Relaxed structures from a DFT study of Co on Al's site in ScAl7N8 (Cm)

They can include metastable forms and reference structures, such as a clean host or a free molecule. Learned potentials proposed many of the starting structures, and made any amorphous part.

A periodic cell (Al55CoN64Sc8, charge -2, atomic moments summing to 2 μB), relaxed in r2SCAN:
128
Lattice="-10.0372 -6.3218 -0.0035 10.0372 -6.3218 0.0035 0.0141 -6.3218 10.9645" pbc="T T T"
N -2.928 -9.487 0.002
Al 0.032 -9.497 0.032
N 1.97 -9.493 0.008
N -2.696 -6.319 0.024
N 1.997 -6.318 0.002
Al 5.027 -6.308 0.032
N 6.988 -6.322 0.018
Sc -5.038 -3.219 0.007
N -2.949 -3.162 0.005
N 1.957 -3.151 0.003
Al 0.028 -3.15 0.03
Al 2.569 -11.092 0.949
Al -2.481 -11.046 0.94
Al -2.452 -7.915 0.945
Al 2.526 -7.885 0.931
Al 7.553 -7.918 0.944
Al 2.537 -4.747 0.926
N -0.594 -10.986 0.993
N -0.549 -8.04 1.019
Al -7.489 -7.885 0.955
N 4.418 -7.807 0.977
N 4.426 -4.806 0.968
Al -2.45 -4.729 0.95
N -0.554 -4.603 1.019
N -0.6 -1.661 0.993
N -5.679 -7.898 1.114
N -5.643 -4.777 1.053
Al 0.021 -11.05 2.75
Al 5.032 -7.892 2.737
Al -4.989 -4.773 2.738
Al 5.031 -4.741 2.73
N -3.089 -11.074 2.755
N 1.918 -11.056 2.769
N -8.132 -7.913 2.775
Al -4.986 -7.876 2.766
N -3.07 -7.888 2.769
Al 0.047 -7.93 2.756
N 1.952 -7.921 2.767
N 6.947 -7.891 2.759
N -3.073 -4.759 2.767
Al 0.047 -4.714 2.755
N 1.952 -4.721 2.765
Al 0.013 -1.596 2.753
N 4.399 -6.317 3.544
Al 2.509 -12.645 3.644
Al -2.515 -9.481 3.641
N -0.63 -9.488 3.556
Al 7.518 -9.488 3.643
N -5.646 -6.317 3.584
Al 2.519 -6.32 3.64
N -0.636 -3.159 3.554
Al -2.457 -12.642 3.654
N -0.542 -12.643 3.665
Al -7.448 -9.471 3.654
N -5.536 -9.484 3.689
Al 2.592 -9.495 3.654
N 4.504 -9.484 3.679
Al -2.43 -6.322 3.654
N -0.508 -6.322 3.667
N -2.957 -12.645 5.48
Al 0.03 -12.644 5.505
N 1.98 -12.644 5.503
Sc 5.028 -12.645 5.496
N -7.972 -9.48 5.479
Al -4.982 -9.474 5.508
N -3.026 -9.48 5.501
Sc 0.002 -9.481 5.481
N 2.069 -9.487 5.48
Al 5.056 -9.493 5.508
N 7.011 -9.491 5.5
N -2.937 -6.324 5.484
Al 0.041 -6.324 5.514
N 1.996 -6.324 5.501
Sc 5.003 -6.324 5.495
Sc -0.002 -3.166 5.478
Al -2.465 -14.213 6.423
Al 2.555 -14.238 6.43
Al -2.466 -11.079 6.428
Al 2.557 -11.051 6.429
Al 7.572 -11.079 6.435
Al -7.477 -11.044 6.429
N -5.601 -10.946 6.442
Al -2.465 -7.89 6.433
Al 2.568 -7.925 6.434
N -0.58 -14.137 6.454
N -0.583 -11.153 6.456
N 4.438 -10.978 6.473
N -5.6 -7.992 6.475
N 4.445 -8.021 6.451
N -0.584 -7.808 6.471
N -0.584 -4.839 6.471
Al -4.983 -14.237 8.233
N -3.062 -14.25 8.22
Al 0.037 -14.21 8.218
N 1.942 -14.217 8.233
N -8.117 -11.072 8.225
Al 0.035 -11.082 8.22
N 1.937 -11.075 8.23
N 6.953 -11.051 8.243
Al -4.989 -11.046 8.208
N -3.072 -11.047 8.229
Al 5.036 -11.042 8.243
Al -5.001 -7.925 8.244
N -3.085 -7.918 8.241
Al 0.025 -7.887 8.232
N 1.917 -7.896 8.228
Al 0.027 -4.76 8.231
N -5.596 -12.635 8.925
N -0.6 -12.647 8.971
N -5.653 -9.489 9.014
N 4.372 -9.488 9.001
N -0.639 -6.323 9.023
Al -2.435 -15.799 9.146
N -0.518 -15.806 9.14
Al 2.509 -15.814 9.124
Al -2.508 -12.653 9.135
Al -7.445 -12.646 9.119
N 4.479 -12.645 9.147
Al 7.517 -12.645 9.13
Al -2.443 -9.493 9.148
N -0.527 -9.485 9.141
Al 2.506 -9.478 9.122
Al 2.55 -12.643 9.155
Co -4.932 -12.764 10.821
Sc -5.006 -15.69 10.944
N -7.976 -12.648 10.948
Sc -0.143 -12.644 10.963
Sc 0.004 -6.323 10.958

A periodic cell (Al55CoN64Sc8, charge -1, atomic moments summing to 2.8 μB), relaxed in r2SCAN:
128
Lattice="-10.0372 -6.3218 -0.0035 10.0372 -6.3218 0.0035 0.0141 -6.3218 10.9645" pbc="T T T"
Sc -5.024 -9.451 -0.001
N -2.942 -9.482 0
Al 0.038 -9.489 0.031
N 1.979 -9.487 0.01
Co -4.937 -6.323 -0.001
N -2.839 -6.322 0.014
Al 5.044 -6.322 0.035
N 7.002 -6.322 0.019
Sc -5.024 -3.193 -0.001
N -2.942 -3.163 0.001
Al 0.037 -3.155 0.031
N 1.978 -3.157 0.011
Al -2.47 -11.045 0.943
Al -7.48 -7.885 0.949
Al -2.446 -7.915 0.947
Al 2.544 -7.89 0.938
Al 7.567 -7.92 0.946
Al 2.544 -4.754 0.938
Al -2.446 -4.73 0.947
Al 2.558 -11.081 0.952
N -0.585 -10.976 0.991
N -0.558 -8.018 1.005
N -5.636 -7.87 1.048
N 4.431 -7.813 0.985
N -5.635 -4.774 1.048
N 4.431 -4.831 0.985
N -0.558 -4.625 1.005
N -0.585 -1.667 0.991
Al -4.992 -11.075 2.742
Al -10.011 -7.918 2.748
Al 5.045 -7.891 2.745
N -3.08 -11.076 2.756
N 1.925 -11.052 2.768
Al 0.026 -11.047 2.752
N -8.112 -7.914 2.765
Al -4.981 -7.883 2.754
N -3.068 -7.886 2.764
Al 0.046 -7.927 2.752
N 1.954 -7.921 2.763
N 6.957 -7.89 2.759
Al -4.981 -4.761 2.754
N -3.068 -4.758 2.764
Al 0.046 -4.716 2.753
N 1.953 -4.723 2.763
N 4.4 -6.322 3.547
Al 2.513 -12.644 3.643
Al -2.509 -9.48 3.642
N -0.626 -9.484 3.551
Al 7.528 -9.486 3.645
N -5.641 -6.322 3.564
Al 2.518 -6.322 3.642
N -0.626 -3.159 3.551
Al -2.446 -12.644 3.658
N -0.531 -12.643 3.665
Al -7.447 -9.475 3.657
N -5.532 -9.484 3.675
Al 2.59 -9.491 3.66
N 4.505 -9.482 3.678
Al -2.427 -6.322 3.658
N -0.506 -6.322 3.664
N -2.948 -12.644 5.483
Al 0.037 -12.644 5.509
N 1.989 -12.644 5.501
Sc 5.025 -12.643 5.49
N -7.967 -9.479 5.48
Al -4.976 -9.478 5.508
N -3.023 -9.48 5.5
Sc 0.001 -9.481 5.481
N 2.07 -9.487 5.483
Al 5.061 -9.487 5.511
N 7.014 -9.485 5.504
N -2.94 -6.322 5.485
Al 0.044 -6.322 5.513
N 1.998 -6.322 5.501
Sc 5.015 -6.322 5.487
Sc 0.001 -3.162 5.481
Al -2.459 -14.209 6.43
Al 2.563 -14.237 6.429
Al -2.459 -11.078 6.43
Al 7.58 -11.077 6.433
Al -7.473 -11.044 6.427
Al 2.563 -11.05 6.429
Al -2.458 -7.888 6.43
Al 2.564 -7.922 6.431
N -0.575 -14.133 6.465
N -0.574 -11.154 6.465
N -5.593 -10.956 6.451
N 4.445 -10.971 6.475
N -5.591 -7.994 6.471
N 4.444 -8.009 6.454
N -0.576 -7.807 6.471
N -0.576 -4.837 6.471
Al -4.981 -14.235 8.216
N -3.064 -14.243 8.235
Al 0.046 -14.208 8.225
N 1.952 -14.214 8.236
Al -10 -11.08 8.228
N -8.101 -11.073 8.231
Al -4.981 -11.052 8.216
Al 0.046 -11.079 8.226
N 1.952 -11.074 8.236
N 6.961 -11.052 8.242
N -3.064 -11.044 8.235
Al 5.049 -11.041 8.239
Al -4.987 -7.924 8.236
N -3.076 -7.914 8.239
Al 0.037 -7.885 8.232
N 1.936 -7.893 8.234
N -5.557 -12.644 9.013
N -0.596 -12.644 8.997
N -5.639 -9.488 9.017
N 4.398 -9.478 9.021
N -0.624 -6.322 9.024
Al -2.431 -15.803 9.142
N -0.513 -15.804 9.144
Al 2.52 -15.811 9.124
Al -7.43 -12.644 9.127
Al -2.488 -12.644 9.123
Al 2.577 -12.644 9.147
Al 7.533 -12.644 9.129
Al -2.431 -9.484 9.142
N -0.513 -9.483 9.144
Al 2.519 -9.477 9.124
N 4.5 -12.644 9.15
N -7.959 -12.644 10.955
Sc -0.058 -12.644 10.963
N 2.05 -12.644 10.964
Sc 0.012 -6.322 10.96

A periodic cell (Al55CoN64Sc8, charge +1, atomic moments summing to 4.4 μB), relaxed in r2SCAN:
128
Lattice="-10.0372 -6.3218 -0.0035 10.0372 -6.3218 0.0035 0.0141 -6.3218 10.9645" pbc="T T T"
N -2.967 -9.478 0
Al 0.032 -9.483 0.026
N 1.993 -9.485 0.02
Co -4.981 -6.322 0.015
N -3.021 -6.321 0.021
N 2.076 -6.322 0.002
Al 5.06 -6.322 0.024
N 7.013 -6.322 0.019
N -2.967 -3.166 0
Al 0.031 -3.161 0.027
N 1.993 -3.16 0.02
Al 2.499 -11.084 0.948
Al -2.472 -11.047 0.947
Al -7.538 -7.882 0.944
Al 2.56 -7.885 0.949
N -0.586 -10.963 0.99
N -0.579 -7.993 0.988
Al -2.453 -7.94 0.96
Al 7.565 -7.918 0.951
N -5.62 -7.773 1.009
N 4.447 -7.818 0.982
N -5.62 -4.872 1.01
Al 2.56 -4.759 0.95
N 4.447 -4.826 0.981
Al -2.453 -4.703 0.96
N -0.58 -4.651 0.988
N -0.586 -1.68 0.99
Al -4.982 -11.083 2.743
Al 5.055 -7.882 2.747
N -3.076 -11.077 2.757
Al 0.022 -11.044 2.752
N 1.937 -11.05 2.76
N -8.1 -7.916 2.756
Al -4.973 -7.882 2.784
N -3.078 -7.888 2.756
Al 0.038 -7.92 2.752
N 1.944 -7.918 2.755
N 6.961 -7.889 2.761
Al -4.973 -4.761 2.784
N -3.078 -4.756 2.756
Al 0.038 -4.723 2.753
N 1.944 -4.727 2.756
Al 0.023 -1.599 2.752
N -0.625 -9.48 3.546
N -5.652 -6.322 3.54
N 4.396 -6.322 3.54
N -0.625 -3.163 3.545
Al 2.496 -12.644 3.649
Al -2.505 -9.488 3.646
Al 7.532 -9.478 3.65
Al 2.512 -6.322 3.641
Al -2.435 -12.644 3.66
N -0.517 -12.643 3.665
Al -7.458 -9.486 3.657
N -5.538 -9.481 3.657
Al 2.58 -9.48 3.66
N 4.5 -9.484 3.66
Al -2.426 -6.322 3.663
N -0.516 -6.322 3.662
N -2.951 -12.643 5.482
Al 0.037 -12.644 5.516
N 1.992 -12.643 5.501
Sc 5.013 -12.644 5.492
N -7.964 -9.483 5.478
Al -4.979 -9.48 5.511
N -3.028 -9.484 5.497
Sc 0 -9.484 5.482
N 2.073 -9.482 5.482
Al 5.058 -9.485 5.515
N 7.008 -9.482 5.5
Sc 10.038 -9.481 5.485
N -2.953 -6.322 5.479
Al 0.041 -6.322 5.513
N 1.995 -6.322 5.497
Sc 5.015 -6.322 5.479
Al -2.46 -14.209 6.422
Al 2.555 -14.239 6.43
Al -2.46 -11.078 6.422
Al 7.577 -11.077 6.429
Al -7.482 -11.05 6.422
Al 2.555 -11.048 6.43
Al -2.461 -7.888 6.425
Al 2.556 -7.915 6.426
N -0.579 -14.13 6.476
N -0.579 -11.157 6.475
N -5.597 -10.968 6.468
N 4.441 -10.969 6.477
N -5.597 -7.996 6.473
N 4.44 -7.997 6.471
N -0.577 -7.809 6.469
N -0.577 -4.834 6.469
N -3.075 -14.239 8.239
Al 0.039 -14.207 8.232
N 1.946 -14.209 8.242
N -8.091 -11.075 8.236
Al 0.039 -11.081 8.232
N 1.947 -11.08 8.242
Al -4.975 -11.022 8.216
N -3.075 -11.049 8.239
Al 5.061 -11.049 8.234
N 6.968 -11.046 8.241
Al -4.977 -7.917 8.231
N -3.07 -7.919 8.238
Al 0.033 -7.886 8.227
N 1.946 -7.892 8.24
Al 5.062 -7.944 8.219
Al 0.033 -4.758 8.227
N -0.623 -12.644 9.035
N -5.637 -9.481 9.033
N 4.4 -9.486 9.036
N -0.62 -6.322 9.021
Al -2.428 -15.807 9.14
N -0.512 -15.804 9.148
Al 2.513 -15.801 9.122
Al -7.483 -12.644 9.134
N -5.549 -12.644 9.116
Al -2.498 -12.644 9.094
Al 2.595 -12.644 9.14
N 4.511 -12.644 9.145
Al 7.533 -12.644 9.122
Al -2.428 -9.481 9.14
N -0.512 -9.484 9.148
Al 2.512 -9.487 9.122
Sc -5.02 -15.789 10.96
N -7.981 -12.644 10.959
Sc 0.024 -12.644 10.962
Sc 10.01 -12.644 10.963
Sc -5.02 -9.499 10.96

A periodic cell (Al55CoN64Sc8, charge +3, atomic moments summing to 0.9 μB), relaxed in r2SCAN:
128
Lattice="-10.0372 -6.3218 -0.0035 10.0372 -6.3218 0.0035 0.0141 -6.3218 10.9645" pbc="T T T"
N -2.988 -9.483 0
Al 0.026 -9.473 0.026
N 2.008 -9.484 0.025
Co -5.022 -6.324 0.021
N -3.175 -6.321 0.026
N 2.103 -6.322 0.004
Al 5.072 -6.322 0.02
N 7.029 -6.321 0.018
Sc -5.05 -3.182 -0.001
N -2.988 -3.161 0.001
Al 0.024 -3.17 0.026
N 2.006 -3.16 0.026
Sc 4.988 -3.142 0.002
Al 2.434 -11.094 0.944
Al -7.604 -7.873 0.94
Al -2.476 -11.047 0.953
N -0.585 -10.946 0.995
Al -2.471 -7.97 0.972
N -0.607 -7.972 0.979
Al 2.575 -7.881 0.955
Al 7.561 -7.918 0.956
N 4.462 -7.826 0.979
N -5.617 -7.668 0.991
N -5.615 -4.979 0.992
Al 2.574 -4.763 0.956
N 4.462 -4.819 0.979
Al -2.471 -4.674 0.972
N -0.607 -4.672 0.978
N -0.585 -1.696 0.994
Al -4.972 -11.09 2.744
N 1.941 -7.915 2.749
Al 5.066 -7.877 2.748
N 1.941 -4.729 2.749
N -3.072 -11.077 2.761
Al 0.014 -11.039 2.758
N 1.938 -11.049 2.757
N -8.099 -7.917 2.753
Al -4.948 -7.885 2.814
N -3.077 -7.888 2.761
Al 0.034 -7.913 2.752
N 6.965 -7.889 2.765
Al -4.947 -4.759 2.814
N -3.076 -4.756 2.761
Al 0.034 -4.731 2.752
Al 0.014 -1.604 2.757
N -0.623 -9.473 3.546
N -5.665 -6.322 3.511
N 4.394 -6.322 3.538
N -0.623 -3.171 3.545
Al 2.472 -12.644 3.65
N -5.541 -9.479 3.641
N 4.496 -9.488 3.645
Al 2.508 -6.322 3.641
Al -2.435 -12.644 3.663
N -0.513 -12.644 3.668
Al -7.466 -9.491 3.655
Al -2.498 -9.496 3.653
Al 2.572 -9.475 3.658
Al 7.539 -9.47 3.657
Al -2.414 -6.322 3.67
N -0.514 -6.322 3.664
Sc 0.003 -15.801 5.484
N -2.956 -12.644 5.484
Al 0.038 -12.644 5.521
N 1.998 -12.644 5.502
Sc 5.008 -12.644 5.489
N -7.958 -9.483 5.478
Al -4.978 -9.48 5.514
N -3.033 -9.482 5.498
Sc 0.004 -9.486 5.484
N 2.08 -9.483 5.481
Al 5.06 -9.485 5.518
N 7.004 -9.483 5.501
N -2.959 -6.322 5.48
Al 0.048 -6.322 5.512
N 2.001 -6.322 5.499
Sc 5.01 -6.322 5.479
Al -2.46 -14.21 6.416
Al 2.555 -14.239 6.433
Al -7.489 -11.05 6.422
Al -2.46 -11.077 6.415
Al 7.581 -11.077 6.43
Al 2.555 -11.048 6.433
Al -2.456 -7.888 6.427
Al 2.549 -7.915 6.425
N -0.582 -14.128 6.484
N -0.582 -11.16 6.483
N -5.601 -10.973 6.486
N 4.444 -10.972 6.475
N -5.593 -7.994 6.472
N 4.436 -7.992 6.489
N -0.571 -7.811 6.468
N -0.571 -4.833 6.468
N -3.082 -14.246 8.241
Al 0.032 -14.209 8.237
N 1.941 -14.202 8.247
N -8.079 -11.074 8.244
Al 0.032 -11.079 8.237
N 1.941 -11.085 8.246
Al 5.07 -11.062 8.232
Al -4.963 -10.976 8.219
N -3.081 -11.041 8.241
N 6.971 -11.046 8.24
Al 5.074 -7.989 8.222
Al -4.968 -7.904 8.228
N -3.066 -7.919 8.237
Al 0.03 -7.887 8.227
N 1.959 -7.891 8.248
Al 0.03 -4.756 8.227
N -5.636 -9.46 9.044
N 4.4 -9.505 9.047
N -0.614 -6.322 9.015
Al -2.427 -15.816 9.143
Al 2.509 -15.789 9.121
Al -7.536 -12.643 9.149
Al -2.518 -12.644 9.058
N -0.655 -12.644 9.055
Al 2.607 -12.644 9.139
N 4.519 -12.644 9.147
Al 7.537 -12.643 9.115
Al -2.428 -9.47 9.143
Al 2.508 -9.498 9.122
N -0.511 -15.804 9.154
N -5.516 -12.643 9.218
N -0.511 -9.483 9.153
N -8.02 -12.644 10.96
Sc 0.065 -12.644 10.961
Sc 9.959 -12.643 10.967

A periodic cell (Al27CoN32Sc4, charge +3, net moment 1 μB), relaxed in HSE06:
64
Lattice="-5.0116 6.3218 5.4805 5.0116 6.3218 -5.4805 -5.0257 6.3218 -5.484" pbc="T T T"
Al 0.005 11.057 -8.212
N -0.63 9.499 -7.394
Al -2.518 9.467 -7.312
Al -2.431 12.643 -7.295
N -0.526 12.643 -7.303
N -3.002 6.321 -5.477
Co 0.036 6.321 -5.453
Al -5.001 9.487 -5.454
N -3.024 9.466 -5.456
Sc -0.029 9.478 -5.481
N 2.027 9.497 -5.479
N -2.985 12.643 -5.485
Al -5 15.799 -5.453
N -3.023 15.819 -5.456
N 1.834 6.321 -5.446
N -0.558 7.643 -4.521
Al -2.57 7.869 -4.542
N -5.633 7.987 -4.506
Al 2.539 7.989 -4.503
N -5.607 10.983 -4.475
Al -2.475 11.081 -4.547
N -0.582 11.14 -4.498
Al -2.474 14.205 -4.547
N -5.607 14.302 -4.475
N -5.633 17.299 -4.506
N -3.085 4.728 -2.741
N 1.947 4.745 -2.713
Al 0.079 4.76 -2.67
Al -5.006 7.907 -2.732
N -3.084 7.914 -2.74
Al 0.079 7.881 -2.67
N 1.947 7.897 -2.713
Al -4.963 10.974 -2.738
N -3.081 11.039 -2.726
Al 0.019 11.082 -2.731
N -3.081 14.247 -2.727
Al -4.963 14.312 -2.738
N -0.648 6.321 -1.985
N -5.64 9.465 -1.914
Al -2.534 12.643 -1.918
N -0.665 12.643 -1.924
Al -2.45 3.173 -1.824
N -0.527 3.177 -1.838
Al -2.554 6.321 -1.848
Al -7.528 9.497 -1.831
Al -2.448 9.469 -1.825
N -0.525 9.465 -1.838
Al -7.527 12.642 -1.803
N -5.5 12.643 -1.697
Al -4.978 6.32 0.025
N -3.019 6.322 0.011
Sc -0.029 6.321 -0.001
Sc -5.04 9.487 0.001
N -2.984 9.466 0
Sc -0.028 12.643 -0.005
Al -2.476 4.741 0.949
Al -7.582 11.095 0.937
N -5.593 7.823 0.982
Al -2.476 7.902 0.95
Al -2.473 10.974 0.977
N -5.57 11.321 0.96
Al -4.992 7.883 2.749
N -3.067 4.767 2.771
N -3.067 7.874 2.772

A periodic cell (Al27CoN32Sc4, charge +2), relaxed in HSE06:
64
Lattice="-5.0116 6.3218 5.4805 5.0116 6.3218 -5.4805 -5.0257 6.3218 -5.484" pbc="T T T"
Al 0.009 11.06 -8.221
N -0.633 9.504 -7.401
Al -2.523 9.475 -7.316
Al -2.437 12.643 -7.296
N -0.527 12.643 -7.301
N -2.993 6.321 -5.48
N 1.849 6.321 -5.461
Al -5.006 9.488 -5.452
N -3.032 9.47 -5.456
Sc -0.016 9.486 -5.488
N 2.04 9.497 -5.482
Sc -5.038 12.643 -5.466
N -2.97 12.643 -5.481
Al -5.006 15.797 -5.453
N -3.032 15.816 -5.456
Co 0.006 6.321 -5.444
N -0.56 7.695 -4.536
Al -2.539 7.87 -4.546
N -5.637 7.983 -4.51
Al 2.525 7.963 -4.514
N -5.61 10.978 -4.468
Al -2.472 11.08 -4.542
N -0.584 11.139 -4.496
Al -2.472 14.206 -4.542
N -5.61 14.307 -4.468
N -5.637 17.303 -4.511
N -3.079 4.732 -2.74
Al 0.058 4.783 -2.683
N 1.939 4.75 -2.715
Al -5.003 7.904 -2.74
N -3.079 7.91 -2.74
Al 0.058 7.859 -2.682
N 1.939 7.891 -2.715
Al -4.97 10.987 -2.726
N -3.085 11.039 -2.727
Al 0.016 11.082 -2.73
N -3.085 14.246 -2.727
Al -4.971 14.298 -2.726
N -0.63 6.321 -1.926
N -5.645 9.46 -1.92
Al -2.544 12.643 -1.89
N -0.665 12.643 -1.918
Al -2.445 3.17 -1.829
N -0.526 3.178 -1.839
Al -2.522 6.321 -1.837
Al -7.535 9.489 -1.836
Al -2.445 9.471 -1.828
N -0.526 9.464 -1.839
Al -7.509 12.643 -1.806
N -5.518 12.642 -1.724
Al -4.983 6.321 0.032
N -3.032 6.321 0.017
Sc -5.027 9.478 -0.008
N -2.972 9.466 -0.002
Sc -0.015 12.643 -0.006
Al -7.551 11.093 0.935
N -5.572 11.269 0.944
Al -2.475 4.738 0.955
N -5.595 7.824 0.984
Al -2.475 7.903 0.954
Al -2.486 11.001 0.967
N -3.075 4.765 2.773
Al -4.996 7.882 2.751
N -3.075 7.878 2.772

A periodic cell (Al27CoN32Sc4, charge +1, net moment 5 μB), relaxed in HSE06:
64
Lattice="-5.0116 6.3218 5.4805 5.0116 6.3218 -5.4805 -5.0257 6.3218 -5.484" pbc="T T T"
Al 0.015 11.048 -8.213
N -0.632 9.486 -7.406
Al -2.52 9.476 -7.327
Al -2.44 12.642 -7.306
N -0.527 12.642 -7.304
Co 0.041 6.32 -5.461
N 1.988 6.321 -5.463
Al -4.991 9.483 -5.46
N -3.028 9.474 -5.467
Sc -0.013 9.475 -5.486
N 2.049 9.483 -5.484
Sc -5.028 12.642 -5.475
N -2.961 12.64 -5.485
Al -4.991 15.801 -5.458
N -3.029 15.81 -5.466
N -0.589 7.771 -4.487
Al -2.513 7.877 -4.539
Al 2.559 7.946 -4.522
N -5.601 7.991 -4.501
N -5.606 10.97 -4.499
Al -2.466 11.075 -4.544
N -0.58 11.141 -4.505
Al -2.468 14.206 -4.545
N -5.607 14.313 -4.499
N -5.603 17.295 -4.501
N -3.084 4.726 -2.728
Al 0.04 4.766 -2.699
N 1.937 4.752 -2.724
Al -4.996 7.915 -2.732
N -3.083 7.912 -2.729
Al 0.04 7.875 -2.698
N 1.937 7.888 -2.725
Al -4.986 11.016 -2.747
N -3.084 11.046 -2.731
Al 0.025 11.08 -2.74
N -3.086 14.24 -2.732
Al -4.988 14.267 -2.746
N -0.626 6.321 -1.925
N -5.643 9.476 -1.926
Al -2.513 12.644 -1.88
N -0.634 12.641 -1.937
Al -2.441 3.16 -1.829
N -0.523 3.163 -1.829
Al -2.516 6.32 -1.842
Al -7.532 9.484 -1.845
Al -2.441 9.479 -1.832
N -0.522 9.479 -1.828
Al -7.487 12.642 -1.828
N -5.547 12.641 -1.834
Al -4.98 6.321 0.027
N -3.026 6.321 0.014
Sc -5.024 9.487 -0.006
N -2.963 9.481 -0.006
N -7.993 12.642 -0.005
Sc -0.02 12.643 -0.009
Al -2.468 4.729 0.945
Al -2.469 7.914 0.944
Al -7.526 11.085 0.942
N -5.593 7.822 0.976
Al -2.455 11.018 0.958
N -5.603 11.19 0.992
Al -4.989 7.882 2.742
N -3.075 4.755 2.758
N -3.077 7.885 2.758

A periodic cell (Al27CoN32Sc4, net moment 4 μB), relaxed in HSE06:
64
Lattice="-5.0116 6.3218 5.4805 5.0116 6.3218 -5.4805 -5.0257 6.3218 -5.484" pbc="T T T"
Al 0.016 11.043 -8.208
N -0.633 9.48 -7.407
Al -2.52 9.479 -7.328
Al -2.445 12.642 -7.31
N -0.531 12.642 -7.302
Al -2.521 15.805 -7.329
Co 0.024 6.32 -5.467
N 2.053 6.32 -5.474
Al -4.99 9.48 -5.457
N -3.037 9.482 -5.47
Sc -0.016 9.457 -5.477
N 2.05 9.476 -5.482
Sc -5.028 12.642 -5.472
N -2.96 12.642 -5.486
Al -4.991 15.804 -5.458
N -3.037 15.802 -5.47
N -0.617 7.812 -4.458
Al -2.499 7.881 -4.535
Al 2.56 7.92 -4.536
N -5.593 7.994 -4.493
N -5.607 10.966 -4.507
Al -2.465 11.076 -4.542
N -0.579 11.14 -4.508
Al -2.465 14.208 -4.543
N -5.608 14.318 -4.507
N -5.593 17.29 -4.493
N -3.088 4.728 -2.717
Al 0.03 4.76 -2.713
N 1.937 4.754 -2.725
Al -4.996 7.92 -2.727
N -3.089 7.912 -2.717
Al 0.029 7.88 -2.713
N 1.937 7.886 -2.725
Al -4.993 11.032 -2.747
N -3.082 11.045 -2.733
Al 0.026 11.079 -2.742
N -3.082 14.24 -2.733
Al -4.993 14.251 -2.747
N -0.622 12.642 -1.951
N -0.623 6.32 -1.914
N -5.646 9.482 -1.927
N -5.55 12.642 -1.884
Al -2.506 12.642 -1.86
Al -2.441 3.158 -1.826
N -0.523 3.155 -1.819
Al -2.512 6.32 -1.837
Al -2.442 9.482 -1.826
N -0.524 9.486 -1.82
Al -7.468 12.642 -1.834
Al -4.984 6.32 0.027
N -3.032 6.32 0.019
Sc -5.028 9.505 0.003
N -2.962 9.486 -0.001
N -7.994 12.642 -0.009
Sc -0.035 12.642 -0.009
Al -2.467 4.721 0.942
Al -2.467 7.919 0.941
Al -2.452 11.043 0.944
Al -7.511 11.081 0.946
N -5.592 7.823 0.972
N -5.628 11.15 1.022
Al -4.986 7.883 2.738
N -3.078 4.751 2.753
N -3.078 7.89 2.752

A periodic cell (Al27CoN32Sc4, charge -1, net moment 3 μB), relaxed in HSE06:
64
Lattice="-5.0116 6.3218 5.4805 5.0116 6.3218 -5.4805 -5.0257 6.3218 -5.484" pbc="T T T"
Al 0.02 11.037 -8.2
N -0.641 9.474 -7.415
Al -2.523 9.478 -7.328
Al -2.452 12.642 -7.31
N -0.537 12.642 -7.302
Al -2.524 15.806 -7.328
Co 0.064 6.32 -5.475
N 2.179 6.32 -5.47
Sc -0.015 9.446 -5.478
Al -4.987 9.475 -5.456
N -3.045 9.485 -5.473
N 2.059 9.475 -5.478
Sc -5.025 12.642 -5.466
N -2.958 12.642 -5.483
Al -4.988 15.808 -5.457
N -3.045 15.8 -5.473
Al -2.49 7.877 -4.531
Al 2.57 7.913 -4.535
N -5.579 8.004 -4.477
N -5.608 10.961 -4.519
Al -2.464 11.07 -4.543
N -0.582 11.142 -4.515
Al -2.465 14.214 -4.543
N -5.609 14.323 -4.519
N -5.579 17.279 -4.477
N -0.64 7.883 -4.432
Al -5.006 11.049 -2.751
Al -5.006 14.235 -2.751
N -3.091 4.725 -2.702
Al 0.018 4.755 -2.724
N 1.936 4.754 -2.722
Al -4.993 7.926 -2.72
N -3.092 7.915 -2.702
Al 0.017 7.886 -2.725
N 1.936 7.886 -2.722
N -3.085 11.046 -2.736
Al 0.023 11.075 -2.749
N -3.084 14.238 -2.735
N -5.584 12.642 -1.956
N -0.61 12.642 -1.973
N -0.622 6.32 -1.904
N -5.653 9.489 -1.934
N -0.524 3.147 -1.809
Al -2.439 3.152 -1.822
Al -2.51 6.32 -1.835
Al -2.44 9.489 -1.822
N -0.525 9.494 -1.81
Al -7.464 12.642 -1.834
Al -2.499 12.642 -1.85
Al -4.988 6.32 0.026
N -3.034 6.32 0.021
Sc -5.027 9.517 0.002
N -2.953 9.488 0.003
N -8.02 12.642 -0.009
Sc -0.078 12.642 -0.009
Al -2.465 4.719 0.944
Al -2.465 7.922 0.944
Al -2.441 11.049 0.945
Al -7.501 11.085 0.95
N -5.594 7.821 0.965
N -5.651 11.079 1.049
N -3.088 4.744 2.748
Al -4.988 7.887 2.731
N -3.088 7.897 2.748
